Relaxed structures from a DFT study of SiMeCl3 adsorbed on α-cristobalite SiO2(101) with 2.4 OSiMe3 and 2.4 OH per nm²

They can include metastable forms and reference structures, such as a clean host or a free molecule. Learned potentials proposed many of the starting structures, and made any amorphous part.

A slab (C13Cl3H51O64Si37), relaxed in r2SCAN+rVV10 with the first 40 atoms held:
168
Lattice="12.8567 0 0 -2.0524 12.6918 0 0 0 33" pbc="T T F"
H 7.08 2.814 5
H 3.353 5.987 5
H -0.375 9.16 5
H 8.755 12.333 5
H 1.73 0.184 5.474
H 10.859 3.357 5.474
H 7.132 6.53 5.474
H 3.405 9.703 5.474
O 5.86 1.102 6.332
O 2.133 4.275 6.332
O 11.262 7.448 6.332
O 7.535 10.621 6.332
Si 6.589 2.542 6.355
Si 2.862 5.715 6.355
Si -0.866 8.888 6.355
Si 8.264 12.061 6.355
Si 2.254 0.294 6.843
O 9.267 0.518 6.773
Si 11.383 3.467 6.843
O 5.539 3.691 6.773
Si 7.656 6.64 6.843
O 1.812 6.864 6.773
Si 3.929 9.813 6.843
O 10.941 10.037 6.773
O 0 2.816 6.898
O 9.129 5.989 6.898
O 5.402 9.162 6.898
O 1.675 12.335 6.898
Si 5.232 0.017 7.345
O 2.383 1.84 7.29
Si 1.505 3.19 7.345
O 11.512 5.013 7.29
Si 10.634 6.363 7.345
O 7.785 8.186 7.29
Si 6.907 9.536 7.345
O 4.058 11.358 7.29
O 7.806 2.577 7.414
O 4.078 5.75 7.414
O 0.351 8.923 7.414
O 9.48 12.096 7.414
Si 9.105 1.724 7.832
Si 5.377 4.892 7.845
Si 1.648 8.067 7.842
O 10.411 2.672 7.865
O 6.681 5.846 7.866
O 2.957 9.015 7.866
Si 10.778 11.234 7.854
O -0.773 12.188 7.865
O 5.276 0.623 8.841
O 1.545 3.8 8.846
O 10.681 7.005 8.828
O 6.904 10.152 8.85
O 8.887 1.126 9.307
O 5.184 4.296 9.331
O 1.429 7.483 9.329
O 10.581 10.639 9.344
O 9.622 5.055 10.187
Si 4.849 0.168 10.329
O 0.531 1.856 10.277
Si 1.149 3.347 10.345
Si 10.26 6.537 10.313
O 5.873 8.222 10.278
O 2.146 11.38 10.257
Si 6.505 9.709 10.354
O 11.116 0.589 10.635
Si 9.617 1.165 10.741
O 7.386 3.774 10.723
O 3.629 6.925 10.677
Si 5.871 4.318 10.793
Si 2.128 7.505 10.782
O -0.107 10.091 10.767
Si -1.619 10.657 10.825
O 3.736 1.188 10.898
O 0.029 4.344 10.949
O 9.15 7.542 10.914
O 5.409 10.702 11.017
Si 8.888 4.069 11.243
O 6.13 0.228 11.307
Si 12.573 0.878 11.28
O 9.693 2.672 11.33
O 2.433 3.415 11.32
O 11.545 6.562 11.285
Si 5.097 7.217 11.283
O 7.797 9.754 11.313
Si 1.385 10.404 11.306
O 5.908 5.824 11.396
O 2.193 9.004 11.398
O -1.553 12.165 11.414
O 8.754 0.23 11.717
Si 3.656 2.494 11.848
O 5.021 3.356 11.763
O 1.278 6.559 11.765
O 10.361 9.724 11.807
Si -0.079 5.684 11.851
Si 9.007 8.843 11.873
Si 5.334 12.079 11.875
O 8.94 4.705 12.735
O 12.478 1.501 12.774
O 5.035 7.818 12.791
O 1.398 11.036 12.802
H 12.118 2.386 12.883
H 8.443 5.512 12.9
H 4.653 8.693 12.91
H 0.982 11.892 12.944
O 3.423 2.004 13.359
O -0.304 5.279 13.389
O 8.706 8.35 13.365
H 7.891 2.26 13.503
H -0.122 8.339 13.505
O 5.169 11.81 13.454
H 11.036 7.954 13.761
H 3.595 5.065 13.91
H 10.108 0.421 14.027
H 6.219 1.916 13.95
H 6.7 6.124 14.184
C -0.839 7.941 14.23
H 6.359 9.898 14.226
C 7.254 1.856 14.293
H 5.095 4.281 14.412
H 0.857 3.455 14.484
Si 7.741 0.104 14.71
C 4.047 4.435 14.681
Si 3.219 2.772 14.827
Si -0.342 6.23 14.764
Si 7.998 8.121 14.848
C 9.594 0.012 14.898
H 2.083 6.732 14.852
H 8.205 5.61 14.986
C 7.412 6.358 14.98
H 0.99 1.801 15.078
H -0.877 8.633 15.072
H 1.577 9.198 15.093
C 6.531 9.244 15.08
H 7.904 11.686 15.051
H 7.364 2.517 15.158
C 1.396 2.81 15.179
H 5.621 8.661 15.238
H 2.506 10.675 15.326
H 10.325 5.322 15.461
C 1.342 6.324 15.544
H 4.023 4.992 15.619
H 9.902 0.603 15.766
C 2.026 9.845 15.846
H 1.697 5.353 15.883
C 11.319 5.385 15.907
H 6.866 6.251 15.922
H 3.798 0.706 16.022
H 9.658 9.517 16.039
H 6.685 9.876 15.955
Cl -0.653 11.571 15.954
C 4.057 1.76 16.136
H 5.142 1.853 16.105
H 11.66 4.363 16.094
H 1.194 3.151 16.197
H 10.082 7.812 16.184
C 9.248 8.511 16.166
H 3.768 12.362 16.218
C 4.846 12.215 16.262
H 1.294 6.982 16.415
H 2.781 9.285 16.402
H 5.034 11.16 16.459
H 11.236 5.892 16.871
Si 0.731 10.471 16.984
H 7.265 0.094 17.12
H 3.72 2.065 17.129
H 8.763 8.475 17.146
Cl -0.261 8.945 17.922
Cl 1.534 11.638 18.453

A slab (C13Cl3H51O64Si37), relaxed in r2SCAN+rVV10 with the first 40 atoms held:
168
Lattice="12.8567 0 0 -2.0524 12.6918 0 0 0 33" pbc="T T F"
H 7.08 2.814 5
H 3.353 5.987 5
H -0.375 9.16 5
H 8.755 12.333 5
H 1.73 0.184 5.474
H 10.859 3.357 5.474
H 7.132 6.53 5.474
H 3.405 9.703 5.474
O 5.86 1.102 6.332
O 2.133 4.275 6.332
O 11.262 7.448 6.332
O 7.535 10.621 6.332
Si 6.589 2.542 6.355
Si 2.862 5.715 6.355
Si -0.866 8.888 6.355
Si 8.264 12.061 6.355
Si 2.254 0.294 6.843
O 9.267 0.518 6.773
Si 11.383 3.467 6.843
O 5.539 3.691 6.773
Si 7.656 6.64 6.843
O 1.812 6.864 6.773
Si 3.929 9.813 6.843
O 10.941 10.037 6.773
O 0 2.816 6.898
O 9.129 5.989 6.898
O 5.402 9.162 6.898
O 1.675 12.335 6.898
Si 5.232 0.017 7.345
O 2.383 1.84 7.29
Si 1.505 3.19 7.345
O 11.512 5.013 7.29
Si 10.634 6.363 7.345
O 7.785 8.186 7.29
Si 6.907 9.536 7.345
O 4.058 11.358 7.29
O 7.806 2.577 7.414
O 4.078 5.75 7.414
O 0.351 8.923 7.414
O 9.48 12.096 7.414
Si 9.104 1.723 7.83
Si 5.377 4.891 7.848
Si 1.647 8.068 7.841
O 10.411 2.671 7.866
O 6.681 5.845 7.866
O 2.957 9.014 7.866
Si 10.777 11.234 7.856
O -0.774 12.189 7.866
O 5.286 0.632 8.834
O 1.539 3.797 8.849
O 10.681 6.997 8.83
O 6.924 10.15 8.85
O 8.871 1.122 9.301
O 5.186 4.298 9.337
O 1.417 7.494 9.328
O 10.582 10.644 9.349
O 9.57 5.081 10.203
O 2.083 11.431 10.248
Si 4.819 0.204 10.315
O 0.465 1.898 10.297
Si 1.107 3.38 10.349
Si 10.224 6.557 10.314
O 5.823 8.249 10.257
Si 6.479 9.724 10.346
O 11.079 0.573 10.648
Si 9.587 1.171 10.74
O 3.592 6.938 10.701
O 3.717 1.259 10.838
O 7.353 3.78 10.79
Si 5.843 4.345 10.814
Si 2.099 7.541 10.788
O -0.134 10.1 10.815
Si -1.642 10.676 10.84
O 0.002 4.41 10.921
O 9.115 7.589 10.869
O 5.379 10.746 10.952
O 6.076 0.248 11.322
Si 12.53 0.892 11.289
O 9.688 2.684 11.305
Si 8.871 4.076 11.266
O 11.485 6.594 11.316
Si 5.066 7.249 11.28
Si 1.366 10.442 11.318
O 2.373 3.439 11.35
O 5.889 5.862 11.384
O 2.187 9.048 11.381
O 7.736 9.753 11.356
O -1.575 12.19 11.415
O 8.701 0.268 11.723
Si 3.615 2.523 11.84
O 4.96 3.42 11.794
O 1.225 6.628 11.778
O 10.314 9.762 11.82
Si -0.116 5.729 11.855
Si 8.975 8.852 11.875
Si 5.294 12.091 11.854
O 12.418 1.503 12.789
O 8.971 4.679 12.766
O 5.022 7.863 12.783
O 1.404 11.086 12.808
H 12.088 2.4 12.896
H 4.567 8.7 12.917
H 1.179 12.017 12.911
H 8.44 5.45 12.989
O 3.386 1.947 13.322
O -0.316 5.298 13.388
O 8.726 8.316 13.364
O 5.135 11.765 13.42
H 7.6 2.242 13.527
H -0.151 8.376 13.691
H 6.586 6.086 13.847
H 5.959 1.777 13.97
H 11.005 7.982 13.956
H 9.896 0.793 14.08
H 6.337 9.813 14.163
C 6.994 1.783 14.313
H 3.771 4.9 14.26
H 0.945 3.523 14.395
C -0.858 7.926 14.396
Si 7.616 0.068 14.7
H 5.189 3.969 14.738
H 2.092 6.74 14.748
Si -0.315 6.193 14.801
C 7.161 6.296 14.751
Si 7.923 7.998 14.783
H 7.892 11.87 14.788
C 9.472 0.159 14.861
Si 3.17 2.563 14.859
H 7.887 5.498 14.922
H 10.575 10.765 14.876
H 10.34 12.524 14.897
H 0.818 1.87 14.993
C 4.138 4.151 14.966
H -0.881 11.835 14.972
C 1.353 2.812 15.116
C 6.634 9.301 15.076
H 7.062 2.432 15.191
H -0.848 8.542 15.298
C 10.94 11.705 15.298
H 10.427 5.131 15.517
C 1.404 6.34 15.498
H 5.735 8.868 15.521
H 6.446 6.246 15.578
H 9.745 0.588 15.829
H 7.023 10.049 15.769
H 3.388 0.315 15.881
C 11.427 5.238 15.944
H 1.811 5.401 15.867
H 4.897 1.218 16.015
H 4.081 4.588 15.966
H 3.739 11.756 16.035
C 3.813 1.306 16.063
H 1.15 3.184 16.122
H 11.832 4.231 16.076
H 9.861 7.24 16.15
C 9.137 8.051 16.187
H 9.687 8.991 16.212
C 4.772 12.049 16.226
H 1.385 7.048 16.333
H 5.307 11.169 16.582
H 11.339 5.695 16.931
H 6.82 0.091 17.036
H 3.546 1.588 17.084
H 8.592 7.973 17.132
Si 10.874 11.661 17.134
Cl -0.769 10.18 17.849
Cl 8.982 11.32 17.832
Cl 0.686 0.73 17.963

A slab (C13Cl3H51O64Si37), relaxed in r2SCAN+rVV10 with the first 40 atoms held:
168
Lattice="12.8567 0 0 -2.0524 12.6918 0 0 0 33" pbc="T T F"
H 7.08 2.814 5
H 3.353 5.987 5
H -0.375 9.16 5
H 8.755 12.333 5
H 1.73 0.184 5.474
H 10.859 3.357 5.474
H 7.132 6.53 5.474
H 3.405 9.703 5.474
O 5.86 1.102 6.332
O 2.133 4.275 6.332
O 11.262 7.448 6.332
O 7.535 10.621 6.332
Si 6.589 2.542 6.355
Si 2.862 5.715 6.355
Si -0.866 8.888 6.355
Si 8.264 12.061 6.355
Si 2.254 0.294 6.843
O 9.267 0.518 6.773
Si 11.383 3.467 6.843
O 5.539 3.691 6.773
Si 7.656 6.64 6.843
O 1.812 6.864 6.773
Si 3.929 9.813 6.843
O 10.941 10.037 6.773
O 0 2.816 6.898
O 9.129 5.989 6.898
O 5.402 9.162 6.898
O 1.675 12.335 6.898
Si 5.232 0.017 7.345
O 2.383 1.84 7.29
Si 1.505 3.19 7.345
O 11.512 5.013 7.29
Si 10.634 6.363 7.345
O 7.785 8.186 7.29
Si 6.907 9.536 7.345
O 4.058 11.358 7.29
O 7.806 2.577 7.414
O 4.078 5.75 7.414
O 0.351 8.923 7.414
O 9.48 12.096 7.414
Si 9.104 1.723 7.831
Si 5.377 4.892 7.848
Si 1.648 8.068 7.841
O 10.411 2.67 7.866
O 6.682 5.845 7.865
O 2.957 9.015 7.866
Si 10.777 11.234 7.856
O -0.774 12.189 7.866
O 5.283 0.634 8.834
O 1.535 3.797 8.85
O 10.682 7 8.829
O 6.926 10.15 8.85
O 8.871 1.122 9.302
O 5.187 4.298 9.337
O 1.421 7.493 9.329
O 10.582 10.645 9.349
O 9.598 5.066 10.198
O 2.112 11.412 10.245
Si 4.834 0.191 10.316
O 0.49 1.883 10.299
Si 10.241 6.548 10.313
O 5.853 8.232 10.26
Si 6.496 9.713 10.347
Si 1.122 3.369 10.353
O 11.091 0.577 10.632
Si 9.596 1.163 10.738
O 3.608 6.944 10.688
O 7.368 3.783 10.767
Si 5.854 4.335 10.809
Si 2.112 7.534 10.786
O -0.122 10.106 10.799
Si -1.634 10.67 10.838
O 3.727 1.229 10.86
O 0.014 4.385 10.947
O 9.128 7.566 10.883
O 5.391 10.725 10.962
O 6.103 0.24 11.309
Si 12.538 0.886 11.287
O 9.688 2.673 11.315
O 2.4 3.43 11.338
Si 8.882 4.071 11.258
O 11.512 6.588 11.302
Si 5.08 7.24 11.28
O 7.761 9.748 11.347
Si 1.376 10.436 11.314
O 5.891 5.847 11.394
O 2.187 9.037 11.391
O -1.577 12.18 11.425
O 8.724 0.244 11.722
Si 3.632 2.51 11.842
O 4.985 3.393 11.785
O 1.251 6.603 11.772
O 10.335 9.741 11.816
Si -0.099 5.721 11.859
Si 8.991 8.841 11.875
Si 5.31 12.077 11.853
O 12.416 1.503 12.784
O 8.971 4.68 12.757
O 5.033 7.855 12.783
O 1.407 11.085 12.801
H 12.08 2.399 12.884
H 4.604 8.706 12.913
H 1.177 12.015 12.901
H 8.463 5.471 12.961
O 3.399 1.956 13.332
O -0.312 5.32 13.397
O 8.732 8.315 13.365
O 5.139 11.755 13.418
H 7.603 2.222 13.526
H -0.128 8.404 13.662
H 6.604 6.079 13.904
H 11.029 8.019 13.945
H 5.957 1.773 13.968
H 9.897 0.722 14.096
H 3.788 4.926 14.213
H 6.377 9.835 14.175
C 6.992 1.771 14.313
H 0.957 3.556 14.383
C -0.83 7.964 14.377
Si 7.599 0.053 14.707
H 5.204 4 14.706
H 2.121 6.768 14.717
Si -0.29 6.235 14.797
C 7.21 6.29 14.787
Si 7.943 8.003 14.795
C 9.451 0.137 14.902
Si 3.184 2.601 14.858
C 4.154 4.189 14.933
H 7.951 5.499 14.922
H 10.582 10.814 14.883
H 7.865 11.844 14.901
H 10.321 12.569 14.912
H 0.834 1.906 14.991
H -0.891 11.907 14.969
C 1.365 2.851 15.108
C 6.623 9.279 15.078
H 7.063 2.424 15.187
H -0.81 8.591 15.272
C 10.936 11.758 15.304
H 5.704 8.816 15.442
C 1.436 6.384 15.477
H 10.456 5.192 15.553
H 6.53 6.227 15.642
H 9.706 0.622 15.849
H 6.96 9.994 15.83
H 3.407 0.372 15.919
H 4.101 4.646 15.924
H 1.84 5.448 15.857
H 4.91 1.285 16.05
C 11.461 5.3 15.965
H 3.679 11.779 16.006
C 3.826 1.367 16.087
H 1.159 3.228 16.112
H 11.864 4.294 16.108
H 9.912 7.312 16.155
C 9.168 8.104 16.186
H 9.695 9.058 16.189
C 4.722 12.027 16.212
H 1.427 7.104 16.301
H 5.221 11.117 16.542
H 11.388 5.772 16.947
H 6.793 0.045 17.042
H 3.547 1.666 17.101
H 8.635 8.03 17.138
Si 10.891 11.707 17.14
Cl -0.724 10.237 17.831
Cl 9.015 11.344 17.867
Cl 0.697 0.778 17.967

A slab (C13Cl3H51O64Si37), relaxed in r2SCAN+rVV10 with the first 40 atoms held:
168
Lattice="12.8567 0 0 -2.0524 12.6918 0 0 0 33" pbc="T T F"
H 7.08 2.814 5
H 3.353 5.987 5
H -0.375 9.16 5
H 8.755 12.333 5
H 1.73 0.184 5.474
H 10.859 3.357 5.474
H 7.132 6.53 5.474
H 3.405 9.703 5.474
O 5.86 1.102 6.332
O 2.133 4.275 6.332
O 11.262 7.448 6.332
O 7.535 10.621 6.332
Si 6.589 2.542 6.355
Si 2.862 5.715 6.355
Si -0.866 8.888 6.355
Si 8.264 12.061 6.355
Si 2.254 0.294 6.843
O 9.267 0.518 6.773
Si 11.383 3.467 6.843
O 5.539 3.691 6.773
Si 7.656 6.64 6.843
O 1.812 6.864 6.773
Si 3.929 9.813 6.843
O 10.941 10.037 6.773
O 0 2.816 6.898
O 9.129 5.989 6.898
O 5.402 9.162 6.898
O 1.675 12.335 6.898
Si 5.232 0.017 7.345
O 2.383 1.84 7.29
Si 1.505 3.19 7.345
O 11.512 5.013 7.29
Si 10.634 6.363 7.345
O 7.785 8.186 7.29
Si 6.907 9.536 7.345
O 4.058 11.358 7.29
O 7.806 2.577 7.414
O 4.078 5.75 7.414
O 0.351 8.923 7.414
O 9.48 12.096 7.414
Si 9.103 1.721 7.839
Si 5.376 4.891 7.847
Si 1.649 8.071 7.833
O 10.41 2.671 7.867
O 6.682 5.842 7.866
O 2.958 9.015 7.865
Si 10.777 11.235 7.855
O -0.774 12.19 7.865
O 5.29 0.632 8.837
O 10.682 6.979 8.839
O 6.97 10.15 8.84
O 1.494 3.794 8.861
O 8.882 1.125 9.317
O 5.165 4.296 9.332
O 1.418 7.489 9.312
O 10.584 10.645 9.346
O 9.625 5.042 10.249
O 5.91 8.191 10.212
O 2.102 11.395 10.2
Si 4.832 0.168 10.312
O 0.468 1.882 10.319
Si 10.259 6.529 10.329
Si 6.522 9.682 10.318
Si 1.114 3.362 10.376
O 3.641 6.95 10.625
O 11.073 0.574 10.694
O 7.363 3.771 10.704
Si 2.144 7.529 10.747
Si 9.568 1.143 10.775
Si 5.851 4.321 10.795
O -0.12 10.098 10.795
Si -1.629 10.669 10.833
O 3.73 1.202 10.872
O 9.145 7.547 10.901
O 5.382 10.686 10.868
O 0.023 4.35 11.063
Si 5.107 7.23 11.242
O 6.089 0.182 11.322
Si 12.535 0.879 11.319
O 2.421 3.412 11.323
Si 8.849 4.054 11.274
O 11.537 6.576 11.311
O 7.762 9.732 11.347
Si 1.387 10.424 11.287
O 9.631 2.645 11.383
O 5.891 5.827 11.394
O 2.203 9.028 11.361
O -1.57 12.177 11.422
O 8.693 0.194 11.734
O 1.301 6.575 11.721
Si 3.645 2.492 11.843
O 5.005 3.365 11.777
O 10.337 9.742 11.807
Si 5.295 11.991 11.822
Si -0.067 5.739 11.897
Si 9.001 8.836 11.877
O 5.036 7.876 12.726
O 12.447 1.487 12.823
O 8.841 4.671 12.775
H 4.662 8.756 12.838
O 1.453 11.078 12.77
H 12.134 2.391 12.92
H 8.5 5.564 12.895
H 1.116 11.972 12.897
H 0.058 8.602 13.164
O 3.412 1.964 13.341
O 5.123 11.52 13.347
O 8.735 8.307 13.362
O -0.233 5.518 13.489
H 7.823 1.932 13.786
H 11.353 8.3 13.908
H 6.125 1.526 14.032
H 2.593 6.847 13.979
C -0.43 8.304 14.093
H 9.968 0.005 14.226
H 4.199 4.816 14.295
H 1.127 3.751 14.434
C 7.123 1.446 14.471
Si 0.195 6.649 14.663
H 6.261 9.436 14.703
Si 5.523 12.348 14.745
H 5.46 3.71 14.834
H -0.215 9.083 14.829
Si 3.274 2.579 14.884
C 2.038 6.716 14.908
H 7.647 11.106 14.92
C 4.434 4.033 15.02
H 9.535 5.949 15.001
Si 8.382 8.153 14.973
C 7.36 12.154 14.995
H 0.871 2.132 15.093
H 10.334 2.118 15.094
H 7.78 5.749 15.062
H 5.953 7.748 15.062
C 1.494 3.027 15.165
H 9.367 3.584 15.335
C 6.604 8.591 15.298
H 7.128 2.008 15.407
H 11.136 3.671 15.394
H 2.408 5.819 15.404
C 8.614 6.36 15.419
H 9.77 10.17 15.441
C 10.269 3.056 15.647
H 2.274 7.567 15.555
H 3.473 11.495 15.799
H 3.207 0.308 15.854
H 4.397 4.481 16.016
C 9.55 9.229 15.952
H 7.685 12.508 15.976
H 4.814 1.016 16.051
C 3.747 1.233 16.073
H 10.5 8.723 16.131
C 4.521 11.561 16.098
H 1.357 3.45 16.164
C -0.564 6.143 16.281
H 11.205 6.111 16.27
H 4.87 10.549 16.305
H 6.476 8.84 16.355
H 8.658 6.242 16.505
H -0.201 5.165 16.602
H 9.116 9.473 16.925
H 4.574 12.132 17.027
H 3.489 1.528 17.094
H -0.266 6.861 17.05
Si 10.253 2.697 17.447
Cl 8.596 1.617 17.986
Cl 11.902 1.605 17.958
Cl 10.231 4.388 18.59
